Computed properties of CaB2Se4 (Cccm)

This crystal was modelled from CaB2S4 (Cccm; itself a constructed crystal) by replacing S by Se.

Structure relaxed by r2SCAN in the program VASP. Also run on that structure: the hybrid HSE06 (VASP). Relaxed separately: PBEsol (VASP).

Computing times, on virtual CPUs of a shared Intel Xeon server
Method | k-points | One run
r2SCAN (VASP) | 6×6×3 | not given
r2SCAN (GPAW) | 6×6×3 | 18 min on 8 CPUs
PBEsol (VASP) | 6×6×3 | not given
LAK (VASP) | 6×6×3 | not given
MS-PBEl (VASP) | 6×6×3 | not given
DSH (VASP) | 3×3×2 | not given
HSE06 (VASP) | 3×3×2 | not given
One run is the wall time to compute the 14-atom cell from scratch, at fixed geometry with those k-points, plus any analysis of its bands, orbitals and charges, which differs between methods. One run of DSH (VASP) leaves out the run for its permittivity. Semilocal runs correct the energies, forces and stresses of HSE06 (VASP) for a coarse k-mesh, and a single run's time leaves them out.

The HSE06 k-mesh is coarse, which can put its gap about 0.05 eV off.

The crystal is orthorhombic (Cccm). Its primitive cell in extended XYZ format, in Å:
14
Lattice="2.7585 -5.1715 0 2.7585 5.1715 0 0 0 10.3746" pbc="T T T"
B 2.761 -2.533 0
B 2.756 2.533 0
B 2.761 2.533 5.187
B 2.756 -2.533 5.187
Se 1.379 2.586 1.549
Se 1.379 2.586 8.826
Se 1.379 -2.586 3.638
Se 1.379 -2.586 6.736
Se 1.335 -1.041 0
Se 4.182 1.041 0
Se 1.335 1.041 5.187
Se 4.182 -1.041 5.187
Ca 0 0 2.594
Ca 0 0 7.781

Ca has 8 Se at 3.10 to 3.11 Å; B has 4 Se at 2.06 to 2.08 Å.

Property | Method and value
Band gap (eV) | r2SCAN gives 1.75, HSE06 gives 2.36, PBEsol gives 1.33
Formation energy (eV/atom) | r2SCAN gives −0.773, PBEsol gives −0.657
Volume per atom (Å³) | r2SCAN gives 21.14, PBEsol gives 20.36
Mean static permittivity | PBEsol gives 10.1
Bulk modulus (GPa) | r2SCAN gives 45, PBEsol gives 44
Harmonic-mean electron mass (m_e) | r2SCAN gives 0.491, HSE06 gives 0.481, PBEsol gives 0.485

In r2SCAN the gap is nearly direct; the valence edge is mainly Se p; the conduction edge is mainly B s and Se p.

At 0 K, PBEsol finds no imaginary vibration at the zone centre.